Relaxed structures from a DFT study of Cl substituting for Al at the Σ5 (310)[001] symmetric tilt grain boundary in CsCl-type IrAl

They can include metastable forms and reference structures, such as a clean host or a free molecule. Learned potentials proposed many of the starting structures, and made any amorphous part.

A periodic cell (Al77ClIr78), relaxed in r2SCAN with the first 24 atoms held:
156
Lattice="8.9808 0 0 0 9.4666 0 0 0 25.6128" pbc="T T T"
Al 1.497 4.186 0
Al 4.49 4.186 0
Al 7.484 4.186 0
Ir 0 9.082 0
Ir 2.994 9.082 0
Ir 5.987 9.082 0
Al 1.497 1.358 1.299
Al 4.49 1.358 1.299
Al 7.484 1.358 1.299
Ir 0 6.044 1.29
Ir 2.994 6.044 1.29
Ir 5.987 6.044 1.29
Al 1.497 7.976 1.957
Al 4.49 7.976 1.957
Al 7.484 7.976 1.957
Al 1.497 7.976 23.656
Al 4.49 7.976 23.656
Al 7.484 7.976 23.656
Al 1.497 1.358 24.313
Al 4.49 1.358 24.313
Al 7.484 1.358 24.313
Ir 0 6.044 24.323
Ir 2.994 6.044 24.323
Ir 5.987 6.044 24.323
Ir 0.001 3.265 2.096
Ir 2.995 3.265 2.096
Ir 5.988 3.263 2.087
Ir 0.001 0.401 3.078
Ir 2.994 0.401 3.078
Ir 5.987 0.4 3.08
Al 1.497 5.183 3.087
Al 4.49 5.183 3.086
Al 7.485 5.183 3.086
Al 1.497 2.368 4
Al 4.492 2.366 4.001
Al 7.484 2.366 4
Ir 0.002 7.098 4.039
Ir 2.993 7.098 4.039
Ir 5.988 7.1 4.042
Ir 5.988 4.247 4.983
Ir 0.001 4.253 4.995
Ir 2.994 4.253 4.994
Al 1.497 8.967 4.979
Al 4.486 8.971 4.979
Al 7.49 8.971 4.979
Ir 0.004 1.421 5.904
Ir 2.991 1.421 5.904
Ir 5.988 1.417 5.909
Al 1.497 6.168 5.919
Al 4.49 6.171 5.905
Al 7.486 6.171 5.905
Al 1.498 3.328 6.899
Al 4.485 3.312 6.892
Al 7.492 3.312 6.892
Ir 0.005 8.069 6.878
Ir 2.991 8.069 6.878
Ir 5.988 8.083 6.88
Al 1.498 0.519 7.842
Al 4.464 0.517 7.843
Al 7.513 0.517 7.843
Ir 3.001 5.238 7.791
Ir 5.988 5.23 7.779
Ir 8.975 5.238 7.792
Ir 0.009 2.4 8.766
Ir 2.987 2.4 8.766
Ir 5.988 2.383 8.752
Al 4.534 7.149 8.757
Al 7.443 7.149 8.757
Al 1.498 7.156 8.826
Al 1.498 4.313 9.729
Al 4.517 4.279 9.708
Al 7.46 4.278 9.708
Ir 3 9.07 9.707
Ir 5.989 9.1 9.72
Ir 8.978 9.07 9.705
Ir 3.173 6.207 10.556
Ir 8.805 6.207 10.554
Ir 5.989 6.217 10.713
Al 4.467 1.484 10.846
Al 7.511 1.484 10.845
Al 1.498 1.401 10.912
Ir 0.001 3.438 11.519
Ir 2.995 3.438 11.519
Ir 5.988 3.407 11.526
Al 4.487 8.177 11.498
Al 7.493 8.178 11.498
Cl 1.497 6.933 12.013
Ir 5.99 0.436 12.818
Al 4.506 5.274 12.799
Al 7.473 5.273 12.799
Ir 3.046 0.551 12.892
Ir 8.933 0.553 12.892
Al 1.499 4.964 13.072
Al 1.499 8.204 13.958
Ir 3.04 3.368 14.141
Ir 5.989 3.412 14.105
Ir 8.938 3.368 14.142
Al 4.472 8.102 14.074
Al 7.505 8.102 14.074
Al 1.499 1.475 14.802
Al 4.522 1.453 14.806
Al 7.456 1.453 14.806
Ir 3.016 6.191 14.928
Ir 5.988 6.198 14.908
Ir 8.962 6.191 14.926
Al 1.498 4.277 15.902
Al 4.503 4.291 15.912
Al 7.474 4.292 15.912
Ir 0.008 9.043 15.89
Ir 2.988 9.043 15.89
Ir 5.989 9.042 15.885
Al 1.498 7.093 16.782
Al 4.491 7.093 16.806
Al 7.486 7.093 16.806
Ir 2.998 2.362 16.874
Ir 5.989 2.362 16.87
Ir 8.979 2.363 16.874
Al 1.498 0.495 17.79
Al 4.488 0.491 17.788
Al 7.489 0.491 17.788
Ir 0.004 5.213 17.816
Ir 2.993 5.212 17.817
Ir 5.988 5.213 17.816
Al 1.498 3.298 18.733
Al 4.49 3.298 18.735
Al 7.486 3.298 18.735
Ir 0.003 8.047 18.711
Ir 2.992 8.047 18.712
Ir 5.988 8.047 18.71
Ir 0.001 1.399 19.717
Ir 2.994 1.399 19.716
Ir 5.988 1.398 19.713
Al 1.497 6.151 19.701
Al 4.489 6.152 19.703
Al 7.486 6.152 19.703
Ir 0 4.236 20.628
Ir 2.994 4.235 20.628
Ir 5.987 4.236 20.627
Al 1.497 8.949 20.629
Al 4.49 8.949 20.627
Al 7.485 8.949 20.627
Al 1.497 2.354 21.62
Al 4.492 2.354 21.619
Al 7.484 2.354 21.619
Ir 0 7.086 21.566
Ir 2.994 7.086 21.565
Ir 5.987 7.086 21.565
Ir 0 0.388 22.534
Ir 2.994 0.388 22.533
Ir 5.987 0.389 22.532
Al 1.497 5.176 22.531
Al 4.491 5.175 22.531
Al 7.484 5.175 22.531
Ir 0.001 3.259 23.522
Ir 2.993 3.259 23.522
Ir 5.987 3.259 23.523

A periodic cell (Al77ClIr78), relaxed in r2SCAN with the first 24 atoms held:
156
Lattice="8.9808 0 0 0 9.4666 0 0 0 25.6128" pbc="T T T"
Al 1.497 4.186 0
Al 4.49 4.186 0
Al 7.484 4.186 0
Ir 0 9.082 0
Ir 2.994 9.082 0
Ir 5.987 9.082 0
Al 1.497 1.358 1.299
Al 4.49 1.358 1.299
Al 7.484 1.358 1.299
Ir 0 6.044 1.29
Ir 2.994 6.044 1.29
Ir 5.987 6.044 1.29
Al 1.497 7.976 1.957
Al 4.49 7.976 1.957
Al 7.484 7.976 1.957
Al 1.497 7.976 23.656
Al 4.49 7.976 23.656
Al 7.484 7.976 23.656
Al 1.497 1.358 24.313
Al 4.49 1.358 24.313
Al 7.484 1.358 24.313
Ir 0 6.044 24.323
Ir 2.994 6.044 24.323
Ir 5.987 6.044 24.323
Ir 0.002 3.262 2.091
Ir 2.996 3.262 2.092
Ir 5.989 3.261 2.088
Ir 0.001 0.393 3.077
Ir 2.994 0.393 3.077
Ir 5.988 0.393 3.079
Al 1.497 5.178 3.083
Al 4.491 5.178 3.083
Al 7.485 5.178 3.083
Al 1.498 2.361 3.992
Al 4.492 2.361 3.992
Al 7.485 2.361 3.992
Ir 0.001 7.09 4.046
Ir 2.994 7.09 4.047
Ir 5.987 7.091 4.047
Ir 0.001 4.243 4.987
Ir 2.994 4.243 4.988
Ir 5.988 4.241 4.984
Al 1.497 8.956 4.981
Al 4.49 8.956 4.981
Al 7.486 8.956 4.98
Ir 0.001 1.408 5.892
Ir 2.994 1.408 5.892
Ir 5.988 1.408 5.896
Al 1.497 6.157 5.915
Al 4.489 6.157 5.913
Al 7.487 6.157 5.912
Al 1.498 3.309 6.885
Al 4.49 3.305 6.883
Al 7.486 3.306 6.882
Ir 0.001 8.058 6.897
Ir 2.995 8.058 6.898
Ir 5.988 8.059 6.897
Al 1.498 0.509 7.815
Al 4.49 0.51 7.816
Al 7.486 0.51 7.815
Ir 0.005 5.215 7.795
Ir 2.991 5.216 7.797
Ir 5.988 5.218 7.795
Ir 0.005 2.375 8.745
Ir 2.991 2.375 8.744
Ir 5.989 2.37 8.749
Al 1.497 7.109 8.803
Al 4.504 7.106 8.796
Al 7.471 7.106 8.794
Al 4.506 4.272 9.706
Al 7.472 4.272 9.705
Ir 2.999 9.079 9.717
Ir 5.989 9.075 9.726
Ir 8.976 9.08 9.714
Al 1.496 4.272 9.759
Ir 3.054 6.181 10.607
Ir 8.914 6.184 10.605
Ir 5.987 6.198 10.709
Al 4.474 1.499 10.845
Al 7.505 1.498 10.844
Al 1.499 1.529 10.854
Ir 3.033 3.424 11.539
Ir 5.99 3.412 11.514
Ir 8.945 3.423 11.54
Al 4.501 8.101 11.511
Al 7.479 8.101 11.511
Al 1.494 8.194 11.482
Ir 3.005 0.382 12.806
Ir 5.992 0.431 12.807
Ir 8.978 0.384 12.807
Al 4.534 5.262 12.809
Al 7.459 5.267 12.808
Cl 1.519 6.27 12.796
Ir 3.034 3.427 14.073
Ir 5.991 3.416 14.1
Ir 8.947 3.428 14.073
Al 4.5 8.102 14.103
Al 7.481 8.102 14.103
Al 1.498 8.188 14.132
Al 1.5 1.531 14.758
Al 4.475 1.501 14.767
Al 7.506 1.501 14.768
Ir 5.989 6.201 14.906
Ir 3.056 6.188 15.008
Ir 8.92 6.189 15.008
Al 1.499 4.277 15.854
Al 4.506 4.276 15.908
Al 7.474 4.276 15.909
Ir 3.001 9.083 15.897
Ir 5.99 9.078 15.888
Ir 8.978 9.083 15.899
Al 1.498 7.11 16.811
Al 4.505 7.108 16.818
Al 7.473 7.107 16.819
Ir 0.006 2.378 16.869
Ir 2.992 2.378 16.869
Ir 5.989 2.372 16.863
Al 1.499 0.511 17.798
Al 4.491 0.512 17.797
Al 7.487 0.512 17.798
Ir 0.006 5.217 17.819
Ir 2.992 5.217 17.818
Ir 5.989 5.22 17.818
Al 1.498 3.312 18.729
Al 4.491 3.308 18.73
Al 7.487 3.308 18.731
Ir 0.001 8.06 18.716
Ir 2.995 8.06 18.715
Ir 5.989 8.062 18.715
Ir 0.002 1.409 19.721
Ir 2.995 1.409 19.721
Ir 5.988 1.409 19.716
Al 1.498 6.158 19.698
Al 4.49 6.157 19.7
Al 7.487 6.157 19.7
Ir 0.001 4.243 20.626
Ir 2.994 4.243 20.626
Ir 5.988 4.242 20.629
Al 1.497 8.957 20.631
Al 4.49 8.957 20.632
Al 7.486 8.957 20.632
Al 1.497 2.362 21.621
Al 4.491 2.362 21.621
Al 7.484 2.362 21.621
Ir 0.001 7.091 21.566
Ir 2.994 7.091 21.566
Ir 5.987 7.091 21.566
Ir 0 0.392 22.535
Ir 2.994 0.392 22.535
Ir 5.987 0.393 22.533
Al 1.497 5.178 22.529
Al 4.49 5.178 22.529
Al 7.484 5.178 22.53
Ir 0 3.261 23.521
Ir 2.993 3.261 23.522
Ir 5.987 3.261 23.525

A periodic cell (Al77ClIr78), relaxed in r2SCAN with the first 24 atoms held:
156
Lattice="8.9808 0 0 0 9.4666 0 0 0 25.6128" pbc="T T T"
Al 1.497 4.186 0
Al 4.49 4.186 0
Al 7.484 4.186 0
Ir 0 9.082 0
Ir 2.994 9.082 0
Ir 5.987 9.082 0
Al 1.497 1.358 1.299
Al 4.49 1.358 1.299
Al 7.484 1.358 1.299
Ir 0 6.044 1.29
Ir 2.994 6.044 1.29
Ir 5.987 6.044 1.29
Al 1.497 7.976 1.957
Al 4.49 7.976 1.957
Al 7.484 7.976 1.957
Al 1.497 7.976 23.656
Al 4.49 7.976 23.656
Al 7.484 7.976 23.656
Al 1.497 1.358 24.313
Al 4.49 1.358 24.313
Al 7.484 1.358 24.313
Ir 0 6.044 24.323
Ir 2.994 6.044 24.323
Ir 5.987 6.044 24.323
Ir 0 3.271 2.085
Ir 2.995 3.271 2.085
Ir 5.988 3.271 2.087
Ir 0 0.41 3.07
Ir 2.994 0.41 3.071
Ir 5.988 0.412 3.076
Al 1.497 5.194 3.086
Al 4.491 5.195 3.087
Al 7.484 5.195 3.087
Al 1.497 2.386 3.991
Al 4.49 2.386 3.995
Al 7.486 2.386 3.995
Ir 0 7.12 4.031
Ir 2.994 7.12 4.03
Ir 5.988 7.122 4.038
Ir 0 4.279 4.984
Ir 2.994 4.278 4.984
Ir 5.987 4.279 4.989
Al 1.497 8.994 4.98
Al 4.49 8.994 4.983
Al 7.486 8.994 4.983
Ir 0.005 1.446 5.884
Ir 2.99 1.446 5.884
Ir 5.988 1.451 5.894
Al 1.498 6.21 5.9
Al 4.492 6.213 5.901
Al 7.484 6.213 5.901
Al 1.498 3.354 6.885
Al 4.487 3.353 6.888
Al 7.49 3.353 6.888
Ir 0.006 8.11 6.873
Ir 2.99 8.109 6.872
Ir 5.989 8.111 6.898
Al 4.485 0.566 7.82
Al 7.493 0.566 7.82
Ir 3.002 5.303 7.778
Ir 5.989 5.293 7.791
Ir 8.976 5.303 7.778
Al 1.498 0.593 7.867
Ir 5.989 2.433 8.745
Ir 3.025 2.473 8.722
Ir 8.953 2.473 8.722
Al 1.499 7.178 8.812
Al 4.481 7.184 8.814
Al 7.497 7.184 8.814
Al 1.498 4.389 9.618
Al 4.517 4.37 9.687
Al 7.462 4.37 9.688
Ir 3.023 9.1 9.682
Ir 5.989 9.13 9.727
Ir 8.955 9.101 9.684
Ir 3.013 6.271 10.716
Ir 5.99 6.269 10.718
Ir 8.965 6.269 10.716
Al 4.477 1.525 10.837
Al 7.503 1.524 10.839
Ir 0.027 3.566 11.447
Ir 2.971 3.571 11.446
Cl 1.508 1.759 11.536
Ir 5.989 3.452 11.494
Al 1.498 8.168 11.478
Al 4.476 8.181 11.51
Al 7.502 8.18 11.51
Ir 5.988 0.398 12.842
Al 4.472 5.224 12.807
Al 7.507 5.223 12.807
Al 1.498 5.259 12.849
Ir 3.006 0.186 13.057
Ir 8.967 0.183 13.055
Ir 2.999 3.329 14.125
Ir 8.978 3.329 14.125
Ir 5.988 3.36 14.096
Al 1.497 7.953 14.143
Al 4.517 8.011 14.124
Al 7.459 8.01 14.125
Al 4.508 1.423 14.806
Al 7.47 1.424 14.806
Al 1.497 1.42 14.873
Ir 3.003 6.11 14.925
Ir 5.988 6.126 14.917
Ir 8.973 6.11 14.926
Al 1.498 4.212 15.899
Al 4.493 4.21 15.902
Al 7.484 4.21 15.902
Ir 2.999 8.983 15.937
Ir 5.988 8.999 15.918
Ir 8.978 8.983 15.937
Al 1.498 7.035 16.825
Al 4.493 7.037 16.822
Al 7.483 7.037 16.823
Ir 2.999 2.315 16.89
Ir 5.988 2.313 16.879
Ir 8.978 2.315 16.89
Al 1.498 0.446 17.811
Al 4.489 0.449 17.81
Al 7.487 0.449 17.811
Ir 0 5.163 17.818
Ir 2.995 5.163 17.818
Ir 5.988 5.163 17.815
Al 1.497 3.26 18.743
Al 4.492 3.261 18.745
Al 7.483 3.261 18.745
Ir 0 8.006 18.729
Ir 2.995 8.006 18.729
Ir 5.988 8.006 18.725
Ir 0.001 1.367 19.729
Ir 2.994 1.367 19.728
Ir 5.988 1.366 19.726
Al 1.497 6.117 19.707
Al 4.49 6.116 19.706
Al 7.485 6.116 19.706
Ir 0 4.209 20.633
Ir 2.993 4.209 20.633
Ir 5.987 4.21 20.633
Al 1.497 8.92 20.639
Al 4.49 8.921 20.639
Al 7.485 8.921 20.639
Al 1.497 2.335 21.625
Al 4.491 2.336 21.625
Al 7.484 2.336 21.625
Ir -0.001 7.064 21.569
Ir 2.994 7.064 21.569
Ir 5.987 7.064 21.569
Ir 0 0.375 22.54
Ir 2.994 0.375 22.54
Ir 5.987 0.375 22.539
Al 1.497 5.164 22.537
Al 4.49 5.163 22.537
Al 7.485 5.163 22.537
Ir 0.001 3.252 23.523
Ir 2.994 3.252 23.523
Ir 5.988 3.252 23.524

A periodic cell (Al77ClIr78), relaxed in r2SCAN with the first 24 atoms held:
156
Lattice="8.9808 0 0 0 9.4666 0 0 0 25.6128" pbc="T T T"
Al 1.497 4.186 0
Al 4.49 4.186 0
Al 7.484 4.186 0
Ir 0 9.082 0
Ir 2.994 9.082 0
Ir 5.987 9.082 0
Al 1.497 1.358 1.299
Al 4.49 1.358 1.299
Al 7.484 1.358 1.299
Ir 0 6.044 1.29
Ir 2.994 6.044 1.29
Ir 5.987 6.044 1.29
Al 1.497 7.976 1.957
Al 4.49 7.976 1.957
Al 7.484 7.976 1.957
Al 1.497 7.976 23.656
Al 4.49 7.976 23.656
Al 7.484 7.976 23.656
Al 1.497 1.358 24.313
Al 4.49 1.358 24.313
Al 7.484 1.358 24.313
Ir 0 6.044 24.323
Ir 2.994 6.044 24.323
Ir 5.987 6.044 24.323
Ir 0 3.262 2.08
Ir 2.996 3.262 2.08
Ir 5.989 3.263 2.088
Ir 0.001 0.395 3.077
Ir 2.994 0.395 3.077
Ir 5.987 0.394 3.078
Al 1.497 5.18 3.081
Al 4.492 5.181 3.085
Al 7.484 5.181 3.084
Al 1.498 2.364 3.99
Al 4.492 2.364 3.992
Al 7.484 2.364 3.992
Ir 0 7.096 4.043
Ir 2.994 7.096 4.044
Ir 5.987 7.095 4.048
Ir 0.003 4.239 4.969
Ir 2.992 4.239 4.97
Ir 5.988 4.248 4.986
Al 1.497 8.962 4.986
Al 4.49 8.961 4.988
Al 7.485 8.961 4.988
Ir 0.004 1.419 5.892
Ir 2.991 1.419 5.892
Ir 5.988 1.414 5.897
Al 1.497 6.165 5.905
Al 4.481 6.162 5.912
Al 7.494 6.162 5.911
Al 1.497 3.33 6.903
Al 4.492 3.312 6.883
Al 7.484 3.311 6.883
Ir 0.002 8.073 6.897
Ir 2.993 8.074 6.898
Ir 5.988 8.059 6.899
Al 1.498 0.497 7.819
Al 4.49 0.51 7.816
Al 7.486 0.51 7.816
Ir 3.019 5.248 7.759
Ir 5.988 5.233 7.793
Ir 8.956 5.248 7.758
Ir 3.028 2.327 8.743
Ir 8.948 2.326 8.743
Ir 5.988 2.376 8.758
Al 1.497 7.071 8.82
Al 4.485 7.101 8.811
Al 7.491 7.101 8.811
Al 4.521 4.312 9.682
Al 7.456 4.312 9.681
Ir 0 9.061 9.728
Ir 2.995 9.062 9.729
Ir 5.988 9.067 9.717
Cl 1.497 4.141 9.987
Ir 5.988 6.195 10.713
Ir 3.034 6.253 10.791
Ir 8.942 6.252 10.792
Al 1.498 1.395 10.903
Al 4.508 1.461 10.865
Al 7.47 1.461 10.864
Ir 3.019 3.421 11.488
Ir 5.989 3.408 11.519
Ir 8.957 3.421 11.489
Al 1.498 8.116 11.524
Al 4.502 8.113 11.516
Al 7.475 8.113 11.516
Ir -0.001 0.366 12.848
Ir 2.999 0.366 12.848
Ir 5.99 0.371 12.836
Al 4.509 5.269 12.833
Al 7.468 5.269 12.833
Al 1.499 5.311 12.899
Ir 3.008 3.403 14.095
Ir 5.987 3.416 14.115
Ir 8.966 3.403 14.095
Al 1.498 8.105 14.125
Al 4.491 8.099 14.122
Al 7.485 8.098 14.122
Al 1.498 1.487 14.77
Al 4.496 1.479 14.781
Al 7.48 1.478 14.781
Ir 2.996 6.206 14.924
Ir 5.987 6.201 14.914
Ir 8.978 6.205 14.924
Al 1.498 4.282 15.892
Al 4.488 4.283 15.901
Al 7.487 4.283 15.901
Ir 0 9.069 15.906
Ir 2.995 9.069 15.905
Ir 5.988 9.065 15.907
Al 1.497 7.103 16.82
Al 4.493 7.103 16.821
Al 7.483 7.103 16.821
Ir 0.004 2.374 16.862
Ir 2.991 2.374 16.862
Ir 5.988 2.373 16.868
Al 1.497 0.507 17.801
Al 4.491 0.507 17.802
Al 7.484 0.507 17.802
Ir 0.002 5.218 17.809
Ir 2.994 5.218 17.809
Ir 5.988 5.219 17.808
Al 1.497 3.306 18.731
Al 4.49 3.305 18.731
Al 7.485 3.305 18.731
Ir 0 8.055 18.719
Ir 2.994 8.055 18.719
Ir 5.987 8.055 18.721
Ir 0 1.408 19.715
Ir 2.994 1.408 19.715
Ir 5.987 1.407 19.718
Al 1.497 6.155 19.703
Al 4.49 6.155 19.702
Al 7.484 6.155 19.702
Ir 0 4.241 20.624
Ir 2.993 4.241 20.624
Ir 5.987 4.241 20.623
Al 1.497 8.955 20.634
Al 4.491 8.955 20.634
Al 7.484 8.955 20.634
Al 1.497 2.36 21.62
Al 4.491 2.36 21.621
Al 7.484 2.36 21.621
Ir 0 7.088 21.566
Ir 2.993 7.089 21.566
Ir 5.987 7.088 21.567
Ir 0 0.392 22.533
Ir 2.993 0.392 22.533
Ir 5.987 0.392 22.534
Al 1.497 5.178 22.531
Al 4.491 5.177 22.531
Al 7.484 5.177 22.531
Ir 0.001 3.26 23.521
Ir 2.993 3.26 23.522
Ir 5.987 3.26 23.523

A slab (Al77ClIr78), relaxed in r2SCAN with the first 24 atoms held:
156
Lattice="8.9808 0 0 0 9.4666 0 0 0 38.58" pbc="T T F"
Al 1.499 7.913 16.852
Al 4.492 7.913 16.852
Al 7.486 7.913 16.852
Al 1.499 1.309 17.515
Al 4.492 1.309 17.515
Al 7.486 1.309 17.515
Ir 0.002 5.98 17.542
Ir 2.995 5.98 17.542
Ir 5.989 5.98 17.542
Al 1.499 4.112 18.808
Al 4.492 4.112 18.808
Al 7.486 4.112 18.808
Ir 0.002 9.014 18.815
Ir 2.995 9.014 18.815
Ir 5.989 9.014 18.815
Al 1.499 1.297 20.113
Al 4.492 1.297 20.113
Al 7.486 1.297 20.113
Ir 0.002 5.979 20.097
Ir 2.995 5.979 20.097
Ir 5.989 5.979 20.097
Al 1.499 7.908 20.777
Al 4.492 7.908 20.777
Al 7.486 7.908 20.777
Cl 3.091 4.114 5.034
Al 4.473 5.082 6.509
Al 7.542 5.066 6.534
Ir 0.022 3.217 7.388
Ir 2.967 3.202 7.379
Ir 6.01 3.259 7.366
Al 7.509 1.312 8.045
Al 1.495 1.267 8.071
Al 4.481 1.326 8.071
Ir 5.981 6.157 8.164
Ir 0.023 6.156 8.25
Ir 3 6.169 8.269
Al 1.502 4.29 9.055
Al 4.489 4.267 9.104
Al 7.5 4.271 9.113
Ir 3.003 8.98 9.115
Ir 5.991 8.998 9.109
Ir 8.975 8.982 9.119
Al 1.494 7.122 10.028
Al 4.504 7.1 9.981
Al 7.483 7.095 9.964
Ir 0.006 2.333 10.11
Ir 2.992 2.343 10.085
Ir 5.991 2.34 10.097
Al 1.502 0.412 10.929
Al 4.493 0.417 10.928
Al 7.486 0.414 10.93
Ir 0.007 5.174 11.044
Ir 2.994 5.173 11.042
Ir 5.992 5.183 11.025
Al 1.502 3.261 11.93
Al 4.491 3.261 11.927
Al 7.488 3.261 11.932
Ir 3.001 7.99 11.967
Ir 5.992 7.991 11.962
Ir 8.978 7.991 11.97
Ir 0.002 1.346 12.908
Ir 2.998 1.348 12.899
Ir 5.99 1.347 12.906
Al 1.5 6.108 12.908
Al 4.495 6.107 12.901
Al 7.485 6.107 12.903
Ir 0.003 4.191 13.835
Ir 2.997 4.191 13.834
Ir 5.989 4.189 13.835
Al 1.499 8.906 13.83
Al 4.496 8.907 13.831
Al 7.485 8.907 13.834
Al 1.5 2.298 14.799
Al 4.493 2.298 14.8
Al 7.487 2.297 14.801
Ir 0.001 7.036 14.795
Ir 2.997 7.036 14.795
Ir 5.989 7.035 14.794
Ir 0.002 0.339 15.743
Ir 2.996 0.34 15.741
Ir 5.989 0.338 15.744
Al 1.499 5.125 15.734
Al 4.493 5.124 15.735
Al 7.486 5.125 15.735
Ir 0.002 3.209 16.712
Ir 2.996 3.209 16.71
Ir 5.99 3.207 16.715
Ir 0.002 3.203 20.903
Ir 2.995 3.203 20.904
Ir 5.989 3.203 20.904
Ir 0.002 0.33 21.889
Ir 2.995 0.331 21.89
Ir 5.989 0.331 21.889
Al 1.499 5.12 21.896
Al 4.492 5.12 21.896
Al 7.486 5.12 21.896
Al 1.499 2.296 22.81
Al 4.492 2.296 22.81
Al 7.486 2.296 22.81
Ir 0.002 7.029 22.853
Ir 2.996 7.029 22.853
Ir 5.989 7.029 22.853
Ir 0.002 4.182 23.788
Ir 2.996 4.183 23.789
Ir 5.989 4.182 23.788
Al 1.499 8.889 23.807
Al 4.492 8.89 23.807
Al 7.486 8.889 23.807
Ir 0.002 1.345 24.707
Ir 2.996 1.345 24.708
Ir 5.989 1.345 24.708
Al 1.499 6.097 24.734
Al 4.493 6.097 24.734
Al 7.486 6.097 24.734
Al 1.499 3.26 25.682
Al 4.493 3.26 25.682
Al 7.486 3.259 25.682
Ir 0.002 7.981 25.702
Ir 2.996 7.981 25.702
Ir 5.989 7.981 25.702
Al 1.499 0.421 26.65
Al 4.493 0.421 26.65
Al 7.486 0.421 26.65
Ir 0.002 5.149 26.604
Ir 2.996 5.15 26.605
Ir 5.989 5.149 26.604
Ir 0.003 2.338 27.536
Ir 2.996 2.338 27.536
Ir 5.99 2.338 27.536
Al 1.499 7.038 27.66
Al 4.493 7.038 27.66
Al 7.487 7.038 27.66
Ir 0.003 8.965 28.493
Ir 2.996 8.965 28.493
Ir 5.99 8.965 28.493
Al 1.499 4.284 28.591
Al 4.493 4.284 28.591
Al 7.486 4.284 28.591
Al 1.499 1.414 29.469
Al 4.493 1.414 29.47
Al 7.487 1.414 29.469
Ir 0.002 6.161 29.473
Ir 2.995 6.161 29.473
Ir 5.989 6.161 29.473
Ir 0.003 3.304 30.366
Ir 2.997 3.303 30.366
Ir 5.99 3.304 30.366
Al 1.5 7.92 30.558
Al 4.493 7.921 30.558
Al 7.487 7.92 30.558
Ir 0.004 0.406 31.242
Ir 2.997 0.406 31.242
Ir 5.991 0.406 31.242
Al 1.5 2.234 32.081
Al 4.494 2.234 32.081
Al 7.487 2.234 32.081
